Relaxed structures: P6/mmm SrPd5(0001) on C2/c Ta2O5(100)

2 cells of SrPd5(0001) on 2 of Ta2O5(100), with [11-20] along [001]; the film is strained by +3.7% and +2.3% in the plane and −2.3% along its normal. The learned potential PET-MAD placed the film on the substrate, for up to three pairs of terminations. DFT then relaxed up to 6 Å on each side of the interface, with the rest of the substrate held and the rest of the film rigid, and the same atoms of each slab alone.

The interface (60 O, 30 Pd, 6 Sr and 24 Ta atoms), relaxed in r2SCAN+rVV10:
120
Lattice="0 5.5109 0 -9.6756 0 0 0 0 43.2" pbc="T T F"
O -4.986 2.388 6.514
O -0.148 2.388 6.514
O -9.538 5.141 6.516
O -4.7 5.141 6.516
Ta -5.921 0.892 7.322
Ta -1.083 0.892 7.322
O -7.406 2.119 7.329
O -2.568 2.119 7.329
Ta -8.602 3.646 7.323
Ta -3.764 3.646 7.323
O -7.12 4.876 7.328
O -2.282 4.876 7.328
O -5.333 0.986 9.117
O -0.495 0.986 9.117
O -9.184 3.737 9.119
O -4.346 3.737 9.119
O -7.536 0.108 10.456
O -2.699 0.108 10.456
O -6.977 2.864 10.456
O -2.139 2.864 10.456
Ta -6.031 1.339 10.85
Ta -1.194 1.339 10.85
Ta -8.48 4.095 10.851
Ta -3.643 4.095 10.851
O -9.328 2.291 11.665
O -4.49 2.291 11.665
O -5.186 5.046 11.665
O -0.348 5.046 11.665
O -6.909 1.221 12.769
O -2.071 1.221 12.769
O -7.604 3.976 12.769
O -2.767 3.976 12.769
Ta -8.444 2.188 13.586
Ta -3.607 2.188 13.586
Ta -6.069 4.943 13.586
Ta -1.231 4.943 13.586
O -9.402 0.659 13.972
O -4.565 0.659 13.972
O -5.111 3.414 13.972
O -0.273 3.414 13.972
O -7.717 2.548 15.317
O -2.879 2.548 15.317
O -6.797 5.304 15.317
O -1.959 5.304 15.317
O -5.111 1.682 16.662
O -0.273 1.682 16.662
O -9.402 4.437 16.662
O -4.565 4.437 16.662
Ta -6.069 0.153 17.048
Ta -1.231 0.153 17.048
Ta -8.444 2.908 17.048
Ta -3.607 2.908 17.048
O -7.604 1.12 17.865
O -2.767 1.12 17.865
O -6.909 3.876 17.865
O -2.071 3.876 17.865
O -5.189 0.05 18.981
O -0.35 0.057 18.969
O -9.324 2.812 18.97
O -4.484 2.804 18.98
Ta -8.487 1.015 19.789
Ta -3.645 1.016 19.794
Ta -6.03 3.77 19.79
Ta -1.188 3.771 19.785
O -6.972 2.232 20.164
O -2.13 2.234 20.174
O -7.542 4.989 20.174
O -2.702 4.989 20.165
O -9.171 1.437 21.517
O -0.495 4.201 21.51
O -4.304 1.269 21.563
O -5.36 4.015 21.558
O -7.014 0.337 22.827
O -2.664 3.112 22.829
Ta -8.495 1.453 23.307
Ta -3.668 1.568 23.337
Ta -1.175 4.214 23.294
Ta -5.998 4.318 23.326
O -2.234 0.308 23.727
O -7.425 3.05 23.726
O -0.301 2.622 23.903
O -9.372 5.376 23.926
O -4.954 2.739 24.112
O -4.71 5.493 24.083
Pd -5.779 0.021 25.946
Pd -8.658 0.193 25.904
Pd -3.803 2.793 25.941
Pd -0.924 2.957 25.906
Sr -2.388 0.131 26.408
Sr -7.176 2.865 26.399
Pd -9.611 1.525 28.097
Pd -4.783 1.468 28.125
Pd -4.793 4.224 28.13
Pd -9.64 4.279 28.097
Pd -7.215 0.12 28.158
Pd -2.362 2.881 28.158
Pd -8.861 0.112 30.265
Pd -5.569 0.119 30.274
Pd -4.008 2.87 30.275
Pd -0.718 2.867 30.265
Sr -2.37 0.112 30.4
Sr -7.207 2.869 30.397
Pd -7.208 0.112 32.411
Pd -9.629 1.49 32.406
Pd -4.784 1.488 32.408
Pd -2.37 2.868 32.411
Pd -9.622 4.243 32.408
Pd -4.791 4.245 32.406
Pd -8.822 0.116 34.516
Pd -5.591 0.116 34.516
Pd -3.984 2.872 34.516
Pd -0.753 2.872 34.516
Sr -2.369 0.116 34.648
Sr -7.206 2.872 34.648
Pd -7.211 0.12 36.643
Pd -2.373 2.876 36.643
Pd -9.634 1.493 36.656
Pd -4.786 1.493 36.657
Pd -9.624 4.249 36.657
Pd -4.796 4.248 36.656

The strained slab of P6/mmm SrPd5(0001) alone (30 Pd and 6 Sr atoms), relaxed in r2SCAN+rVV10:
36
Lattice="0 5.5109 0 -9.6756 0 0 0 0 24" pbc="T T F"
Pd -8.841 0.099 6.653
Pd -5.56 0.098 6.654
Pd -4.003 2.854 6.653
Pd -0.723 2.853 6.654
Sr -2.363 0.098 7.048
Sr -7.201 2.853 7.048
Pd -7.2 0.098 8.815
Pd -9.619 1.476 8.832
Pd -4.782 1.476 8.831
Pd -2.363 2.853 8.815
Pd -9.619 4.231 8.831
Pd -4.782 4.231 8.832
Pd -8.804 0.097 10.947
Pd -5.597 0.098 10.947
Pd -3.966 2.852 10.947
Pd -0.759 2.854 10.947
Sr -2.362 0.097 11.067
Sr -7.2 2.853 11.067
Pd -7.201 0.097 13.082
Pd -9.622 1.474 13.077
Pd -4.777 1.472 13.079
Pd -2.363 2.852 13.082
Pd -9.615 4.228 13.079
Pd -4.784 4.229 13.077
Pd -8.815 0.101 15.187
Pd -5.583 0.1 15.187
Pd -3.977 2.856 15.187
Pd -0.746 2.856 15.187
Sr -2.361 0.1 15.319
Sr -7.199 2.856 15.319
Pd -7.204 0.105 17.314
Pd -9.627 1.477 17.327
Pd -4.779 1.478 17.328
Pd -2.366 2.86 17.314
Pd -9.617 4.233 17.328
Pd -4.789 4.233 17.327

The interface (60 O, 30 Pd, 6 Sr and 24 Ta atoms), relaxed in r2SCAN+rVV10:
120
Lattice="0 5.5109 0 -9.6756 0 0 0 0 44.8" pbc="T T F"
O -4.986 2.388 7.243
O -0.148 2.388 7.243
O -9.538 5.141 7.245
O -4.7 5.141 7.245
Ta -5.921 0.892 8.051
Ta -1.083 0.892 8.051
O -7.406 2.119 8.058
O -2.568 2.119 8.058
Ta -8.602 3.646 8.052
Ta -3.764 3.646 8.052
O -7.12 4.876 8.057
O -2.282 4.876 8.057
O -5.333 0.986 9.846
O -0.495 0.986 9.846
O -9.184 3.737 9.848
O -4.346 3.737 9.848
O -7.536 0.108 11.186
O -2.699 0.108 11.186
O -6.977 2.864 11.185
O -2.139 2.864 11.185
Ta -6.031 1.339 11.58
Ta -1.194 1.339 11.58
Ta -8.48 4.095 11.58
Ta -3.643 4.095 11.58
O -9.328 2.291 12.394
O -4.49 2.291 12.394
O -5.186 5.046 12.394
O -0.348 5.046 12.394
O -6.909 1.221 13.498
O -2.071 1.221 13.498
O -7.604 3.976 13.498
O -2.767 3.976 13.498
Ta -8.444 2.188 14.316
Ta -3.607 2.188 14.316
Ta -6.069 4.943 14.316
Ta -1.231 4.943 14.316
O -9.402 0.659 14.701
O -4.565 0.659 14.701
O -5.111 3.414 14.701
O -0.273 3.414 14.701
O -7.717 2.548 16.046
O -2.879 2.548 16.046
O -6.797 5.304 16.046
O -1.959 5.304 16.046
O -5.111 1.682 17.392
O -0.273 1.682 17.392
O -9.402 4.437 17.392
O -4.565 4.437 17.392
Ta -6.069 0.153 17.777
Ta -1.231 0.153 17.777
Ta -8.444 2.908 17.777
Ta -3.607 2.908 17.777
O -7.604 1.12 18.594
O -2.767 1.12 18.594
O -6.909 3.876 18.594
O -2.071 3.876 18.594
O -5.188 0.053 19.691
O -0.354 0.058 19.717
O -9.323 2.813 19.716
O -4.488 2.808 19.691
Ta -3.632 1.007 20.476
Ta -6.044 3.763 20.476
Ta -8.497 1.02 20.555
Ta -1.179 3.776 20.555
O -6.962 2.233 20.893
O -2.139 2.237 20.914
O -7.536 4.992 20.914
O -2.713 4.988 20.893
O -4.373 1.332 22.216
O -5.303 4.088 22.217
O -9.12 1.423 22.293
O -0.557 4.179 22.293
O -6.961 0.422 23.7
O -2.714 3.176 23.701
Ta -3.718 1.59 23.944
Ta -5.958 4.346 23.944
O -2.198 0.448 24.113
Ta -8.477 1.558 24.119
O -7.477 3.203 24.113
Ta -1.198 4.314 24.119
O -0.329 2.655 24.69
O -9.347 5.411 24.69
O -5.057 2.705 24.759
O -4.62 5.461 24.759
Pd -7.292 1.143 26.796
Pd -0.054 2.435 26.781
Pd -4.881 2.58 26.845
Pd -2.389 3.899 26.795
Pd -9.627 5.19 26.78
Pd -4.801 5.336 26.845
Sr -2.398 1.172 28.809
Sr -7.285 3.927 28.809
Pd -8.911 1.204 28.946
Pd -0.772 3.96 28.946
Pd -5.551 1.179 28.973
Pd -4.131 3.934 28.973
Pd -7.261 1.18 31.062
Pd -4.841 2.559 31.112
Pd -0.009 2.552 31.087
Pd -2.422 3.936 31.062
Pd -9.674 5.307 31.088
Pd -4.842 5.315 31.111
Sr -2.423 1.186 33.111
Sr -7.261 3.942 33.111
Pd -8.868 1.188 33.214
Pd -5.652 1.186 33.214
Pd -4.03 3.944 33.214
Pd -0.814 3.942 33.214
Pd -7.26 1.185 35.341
Pd -4.838 2.564 35.331
Pd -0.001 2.566 35.333
Pd -2.422 3.941 35.341
Pd -4.839 5.321 35.333
Pd 0 5.319 35.331
Sr -2.424 1.189 37.143
Sr -7.262 3.944 37.143
Pd -8.892 1.188 37.492
Pd -5.631 1.192 37.493
Pd -4.054 3.943 37.492
Pd -0.793 3.947 37.493

The strained slab of P6/mmm SrPd5(0001) alone (30 Pd and 6 Sr atoms), relaxed in r2SCAN+rVV10:
36
Lattice="0 5.5109 0 -9.6756 0 0 0 0 24" pbc="T T F"
Pd -7.262 1.249 6.701
Pd -4.847 2.63 6.685
Pd -0.003 2.63 6.685
Pd -2.425 4.004 6.701
Pd -4.841 5.385 6.685
Pd -0.009 5.386 6.685
Sr -2.425 1.251 8.615
Sr -7.263 4.006 8.615
Pd -8.882 1.25 8.818
Pd -5.643 1.25 8.818
Pd -4.044 4.005 8.818
Pd -0.805 4.006 8.818
Pd -7.263 1.25 10.912
Pd -4.844 2.627 10.923
Pd -0.007 2.627 10.922
Pd -2.425 4.005 10.912
Pd -4.844 5.383 10.922
Pd -0.006 5.383 10.923
Sr -2.426 1.248 12.947
Sr -7.263 4.004 12.947
Pd -5.655 1.248 13.05
Pd -8.871 1.25 13.05
Pd -4.033 4.005 13.05
Pd -0.817 4.004 13.05
Pd -7.262 1.247 15.177
Pd -4.84 2.626 15.167
Pd -0.004 2.627 15.17
Pd -2.424 4.003 15.177
Pd -4.842 5.383 15.17
Pd -0.003 5.381 15.167
Sr -2.426 1.25 16.979
Sr -7.264 4.006 16.979
Pd -8.895 1.25 17.328
Pd -5.634 1.254 17.329
Pd -4.057 4.005 17.328
Pd -0.796 4.009 17.329
